Relaxed structures: Rb2AuCuTe2

In Rb2AuCuTe2, every Te atom was replaced by S or Se. Each began in the structure of Rb2AuCuTe2, and the atoms and the lattice relaxed within its symmetry.

Rb2AuCuTe2 (C2/m), relaxed in SOGGA11 (VASP):
{"group": "C2/m", "cell": {"a": 17.488, "b": 5.908, "c": 5.67, "beta": 90.28}, "sites": [["Au", "2c", 0, 0, 0.5], ["Cu", "2a", 0, 0, 0], ["Rb", "4i", 0.1377, 0.5, 0.7517], ["Te", "4i", 0.1232, 0, 0.2303]]}

Rb2AuCuTe2 (C2/m), relaxed in PBEsol+D3(BJ) (GPAW):
{"group": "C2/m", "cell": {"a": 15.159, "b": 5.168, "c": 5.23, "beta": 97.01}, "sites": [["Au", "2c", 0, 0, 0.5], ["Cu", "2a", 0, 0, 0], ["Rb", "4i", 0.1363, 0.5, 0.3255], ["Te", "4i", 0.1437, 0, 0.8342]]}

Rb2AuCuTe2 (C2/m), relaxed in rev-vdW-DF2 (CP2K):
{"group": "C2/m", "cell": {"a": 15.994, "b": 5.372, "c": 5.38, "beta": 90.96}, "sites": [["Au", "2c", 0, 0, 0.5], ["Cu", "2a", 0, 0, 0], ["Rb", "4i", 0.1324, 0.5, 0.2825], ["Te", "4i", 0.1384, 0, 0.7882]]}

Rb2AuCuS2 (C2/m), relaxed in PBEsol (our DFT code):
{"group": "C2/m", "cell": {"a": 14.473, "b": 4.963, "c": 5.208, "beta": 90.8}, "sites": [["Au", "2c", 0, 0, 0.5], ["Cu", "2a", 0, 0, 0], ["Rb", "4i", 0.1483, 0.5, 0.745], ["S", "4i", 0.1252, 0, 0.2246]]}

Rb2AuCuS2 (C2/m), relaxed in r2SCAN (our DFT code):
{"group": "C2/m", "cell": {"a": 14.686, "b": 4.976, "c": 5.232, "beta": 91.19}, "sites": [["Au", "2c", 0, 0, 0.5], ["Cu", "2a", 0, 0, 0], ["Rb", "4i", 0.1492, 0.5, 0.7416], ["S", "4i", 0.1243, 0, 0.2261]]}

Rb2AuCuS2 (C2/m), relaxed in SOGGA11 (VASP):
{"group": "C2/m", "cell": {"a": 15.492, "b": 5.584, "c": 5.538, "beta": 90.42}, "sites": [["Au", "2c", 0, 0, 0.5], ["Cu", "2a", 0, 0, 0], ["Rb", "4i", 0.1449, 0.5, 0.2311], ["S", "4i", 0.1174, 0, 0.7761]]}

Rb2AuCuSe2 (C2/m), relaxed in HSE06 (our DFT code):
{"group": "C2/m", "cell": {"a": 15.356, "b": 5.185, "c": 5.359, "beta": 90.79}, "sites": [["Au", "2c", 0, 0, 0.5], ["Cu", "2a", 0, 0, 0], ["Rb", "4i", 0.1463, 0.5, 0.7378], ["Se", "4i", 0.1272, 0, 0.2282]]}

Rb2AuCuSe2 (C2/m), relaxed in SOGGA11 (VASP):
{"group": "C2/m", "cell": {"a": 16.296, "b": 5.689, "c": 5.566, "beta": 90.12}, "sites": [["Au", "2c", 0, 0, 0.5], ["Cu", "2a", 0, 0, 0], ["Rb", "4i", 0.1415, 0.5, 0.7607], ["Se", "4i", 0.1206, 0, 0.2272]]}

Rb2AuCuSe2 (C2/m), relaxed in PBEsol+D3(BJ) (GPAW):
{"group": "C2/m", "cell": {"a": 14.917, "b": 4.788, "c": 5.186, "beta": 90.37}, "sites": [["Au", "2c", 0, 0, 0.5], ["Cu", "2a", 0, 0, 0], ["Rb", "4i", 0.1469, 0.5, 0.7292], ["Se", "4i", 0.1322, 0, 0.2196]]}

Rb2AuCuSe2 (C2/m), relaxed in rev-vdW-DF2 (CP2K):
{"group": "C2/m", "cell": {"a": 15.282, "b": 5.115, "c": 5.294, "beta": 90.73}, "sites": [["Au", "2c", 0, 0, 0.5], ["Cu", "2a", 0, 0, 0], ["Rb", "4i", 0.1422, 0.5, 0.7325], ["Se", "4i", 0.1315, 0, 0.2235]]}

Rb2AuCuSe2 (C2/m), held on the lattice of Rb2AuCuTe2, relaxed in HSE06 (our DFT code):
{"group": "C2/m", "cell": {"a": 16.373, "b": 5.46, "c": 5.459, "beta": 90.18}, "sites": [["Au", "2c", 0, 0, 0.5], ["Cu", "2a", 0, 0, 0], ["Rb", "4i", 0.1391, 0.5, 0.7388], ["Se", "4i", 0.119, 0, 0.2259]]}

Rb2AuCuSe2 (C2/m), held on the lattice of Rb2AuCuTe2, relaxed in PBEsol (our DFT code):
{"group": "C2/m", "cell": {"a": 15.926, "b": 5.388, "c": 5.302, "beta": 90.65}, "sites": [["Au", "2c", 0, 0, 0.5], ["Cu", "2a", 0, 0, 0], ["Rb", "4i", 0.1373, 0.5, 0.2644], ["Se", "4i", 0.1228, 0, 0.7837]]}

Rb2AuCuSe2 (C2/m), held on the lattice of Rb2AuCuTe2, relaxed in r2SCAN (our DFT code):
{"group": "C2/m", "cell": {"a": 16.159, "b": 5.444, "c": 5.357, "beta": 90.18}, "sites": [["Au", "2c", 0, 0, 0.5], ["Cu", "2a", 0, 0, 0], ["Rb", "4i", 0.1383, 0.5, 0.7338], ["Se", "4i", 0.1215, 0, 0.2211]]}

Rb2AuCuSe2 (C2/m), held on the lattice of Rb2AuCuTe2, relaxed in SOGGA11 (VASP):
{"group": "C2/m", "cell": {"a": 17.463, "b": 5.909, "c": 5.679, "beta": 90.23}, "sites": [["Au", "2c", 0, 0, 0.5], ["Cu", "2a", 0, 0, 0], ["Rb", "4i", 0.1357, 0.5, 0.7643], ["Se", "4i", 0.1122, 0, 0.2285]]}

Rb2AuCuSe2 (C2/m), held on the lattice of Rb2AuCuTe2, relaxed in PBEsol+D3(BJ) (GPAW):
{"group": "C2/m", "cell": {"a": 15.161, "b": 5.168, "c": 5.231, "beta": 97.01}, "sites": [["Au", "2c", 0, 0, 0.5], ["Cu", "2a", 0, 0, 0], ["Rb", "4i", 0.1438, 0.5, 0.2966], ["Se", "4i", 0.1315, 0, 0.8252]]}
